Relaxed point defects in ScRu2Al (Fm-3m)

Each is one defect in a periodic cell, named by the atoms that it adds and removes. Nearby atoms may have rearranged, and its site needn't be the most stable one. Unless it was free, the lattice is the bulk crystal's, which may come from another functional.

One Sc vacancy (Al16Ru32Sc15), relaxed in r2SCAN:
63
Lattice="-6.1781 6.1781 -6.1781 6.1781 6.1781 -6.1781 6.1781 -6.1781 -6.1781" pbc="T T T"
Ru 4.67 4.67 -16.941
Ru 7.719 4.631 -13.889
Ru 4.665 4.665 -13.933
Ru 4.631 7.719 -13.889
Al 3.14 3.14 -12.532
Al 6.162 0.005 -12.351
Sc 6.194 3.068 -12.367
Al 0.006 6.161 -12.351
Sc 3.068 6.194 -12.367
Sc 3.087 0.059 -12.297
Sc 0.059 3.087 -12.297
Al 0.113 0.113 -12.244
Ru 7.781 1.487 -10.869
Ru 1.488 7.78 -10.869
Ru 10.781 1.528 -10.828
Ru 4.545 4.544 -10.788
Ru 7.669 4.663 -10.781
Ru 4.664 7.669 -10.781
Ru 1.528 10.78 -10.828
Ru 4.473 1.642 -10.714
Ru 1.642 4.473 -10.714
Ru 1.953 1.952 -10.404
Al 6.294 3 -9.357
Al 3 6.294 -9.357
Sc 6.194 -0.01 -9.288
Al 9.259 0.014 -9.259
Sc 0.059 0.059 -9.269
Sc 9.25 3.082 -9.275
Sc -0.01 6.194 -9.288
Sc 3.082 9.249 -9.275
Al 0.014 9.259 -9.259
Al 3.14 -0.176 -9.217
Al -0.176 3.14 -9.217
Sc 6.01 6.01 -9.111
Ru 3.6 3.599 -8.757
Ru 1.642 1.642 -7.883
Ru 4.545 1.568 -7.812
Ru 1.568 4.544 -7.812
Ru 4.67 -4.584 -7.687
Ru 4.665 -1.577 -7.691
Ru 7.719 -1.533 -7.725
Ru 7.669 1.575 -7.693
Ru -4.584 4.67 -7.687
Ru -1.577 4.665 -7.691
Ru -1.532 7.719 -7.725
Ru 1.575 7.669 -7.693
Sc 6.01 3.245 -6.346
Sc 3.245 6.01 -6.346
Al 3.081 -3.08 -6.165
Al 0.006 0.005 -6.195
Sc 3.068 -0.01 -6.162
Al -3.08 3.081 -6.165
Sc -0.01 3.068 -6.162
Al 3 3 -6.062
Ru 4.664 1.575 -4.688
Ru 1.575 4.663 -4.688
Ru 4.631 -1.533 -4.638
Ru 1.488 1.487 -4.576
Ru -1.532 4.631 -4.638
Al 3.098 0.014 -3.098
Al 0.014 3.098 -3.098
Sc 3.082 3.082 -3.107
Ru 1.528 1.528 -1.576

One Ru vacancy (Al16Ru31Sc16), relaxed in r2SCAN:
63
Lattice="-6.1781 6.1781 -6.1781 6.1781 6.1781 -6.1781 6.1781 -6.1781 -6.1781" pbc="T T T"
Ru 4.661 4.661 -16.974
Sc 3.113 3.113 -15.461
Ru 4.697 4.697 -13.964
Ru 4.607 1.529 -13.874
Ru 1.529 4.607 -13.874
Sc 6.194 3.113 -12.38
Al 3.178 3.178 -12.445
Sc 3.113 6.194 -12.38
Al 6.175 6.175 -12.352
Sc 2.939 0.15 -12.207
Sc 0.15 2.939 -12.207
Ru 4.607 -1.518 -10.828
Ru 4.686 1.545 -10.812
Ru 7.723 1.545 -10.812
Ru 10.759 1.545 -10.812
Ru -1.518 4.607 -10.828
Ru 4.607 4.607 -10.796
Ru 1.545 4.686 -10.812
Ru 1.545 7.723 -10.812
Ru 1.545 10.759 -10.812
Sc 0.15 0.15 -9.417
Sc 2.939 2.939 -9.417
Al 9.263 -0.004 -9.264
Al 6.182 3.093 -9.264
Al 3.093 6.182 -9.264
Sc 6.154 6.154 -9.283
Al -0.004 9.263 -9.264
Sc 3.113 -3.104 -9.243
Al 3.178 -0.089 -9.178
Sc 6.194 -0.024 -9.243
Sc -3.104 3.113 -9.243
Al -0.089 3.178 -9.178
Sc -0.024 6.194 -9.243
Ru 4.571 4.571 -7.786
Ru 4.661 -4.618 -7.696
Ru 4.697 -1.608 -7.66
Ru 1.529 -1.518 -7.75
Ru -1.518 1.529 -7.75
Ru 1.545 1.545 -7.67
Ru 7.723 1.545 -7.723
Ru 4.607 1.56 -7.75
Ru 1.56 4.607 -7.75
Ru -4.618 4.661 -7.696
Ru -1.608 4.697 -7.66
Ru 1.545 7.723 -7.723
Al 6.089 6.089 -6.267
Al 3.085 -3.085 -6.182
Sc 3.113 -0.024 -6.163
Al 6.175 0.004 -6.182
Al -3.085 3.085 -6.182
Sc -0.024 3.113 -6.163
Al 3.093 3.093 -6.174
Sc 6.154 3.074 -6.202
Al 0.004 6.175 -6.182
Sc 3.074 6.154 -6.202
Ru 1.545 -1.545 -4.634
Ru -1.545 1.545 -4.634
Ru 1.545 1.545 -4.634
Ru 4.634 1.545 -4.634
Ru 1.545 4.634 -4.634
Al 3.093 -0.004 -3.093
Al -0.004 3.093 -3.093
Ru 1.545 1.545 -1.597

One Al vacancy (Al15Ru32Sc16), relaxed in r2SCAN:
63
Lattice="-6.1781 6.1781 -6.1781 6.1781 6.1781 -6.1781 6.1781 -6.1781 -6.1781" pbc="T T T"
Al 6.178 3.089 -15.433
Ru 7.754 1.541 -13.869
Ru 4.617 1.556 -13.896
Ru 4.638 4.666 -13.931
Al 3.089 3.101 -12.356
Sc 6.158 3.13 -12.378
Sc 3.048 6.156 -12.336
Sc 9.385 0.149 -12.207
Ru 1.508 -1.508 -10.814
Ru 4.617 -1.54 -10.8
Ru 7.754 -1.513 -10.815
Ru 1.571 1.518 -10.838
Ru 4.622 1.548 -10.808
Ru 7.664 1.551 -10.805
Ru 1.513 4.603 -10.815
Ru 4.622 4.638 -10.795
Ru 1.54 7.739 -10.8
Sc -0.149 0.149 -9.384
Sc 3.076 -3.076 -9.264
Al 6.178 -3.077 -9.267
Sc 9.254 -3.086 -9.254
Al 3.089 0 -9.255
Sc 3.086 3.102 -9.254
Al 6.167 3.089 -9.267
Al 3.077 6.178 -9.267
Al 9.175 -0.08 -9.175
Sc 6.158 -0.022 -9.226
Al 0.08 3.181 -9.175
Sc 0.022 6.198 -9.226
Ru 1.491 -1.491 -7.792
Ru 1.513 1.541 -7.753
Ru 7.753 1.594 -7.753
Ru -1.594 4.603 -7.753
Ru 7.687 -4.636 -7.686
Ru 4.638 -1.575 -7.691
Ru 7.669 -1.614 -7.669
Ru -1.55 1.551 -7.664
Ru 4.622 1.561 -7.718
Ru 1.614 4.687 -7.669
Ru 4.636 4.67 -7.686
Al 2.997 -2.997 -6.258
Al 0.006 -0.006 -6.185
Sc 3.048 0.02 -6.2
Al 6.185 -0.007 -6.184
Sc 6.194 3.024 -6.194
Al -3.089 3.089 -6.166
Sc 0.022 3.13 -6.158
Al 3.077 3.089 -6.178
Sc -3.024 6.162 -6.194
Al 0.007 6.172 -6.184
Sc 6.03 -3.206 -6.029
Ru 4.66 4.607 -4.66
Ru 1.575 -1.575 -4.584
Ru 4.628 -1.486 -4.627
Ru -1.548 1.548 -4.622
Ru 1.54 1.556 -4.617
Ru 4.631 1.556 -4.63
Sc 3.27 -3.27 -3.27
Sc 0.016 -0.016 -3.154
Al 3.089 0.012 -3.089
Ru 1.578 -1.578 -1.578
Ru -1.518 1.518 -1.571
Ru 0.079 -0.079 -0.079
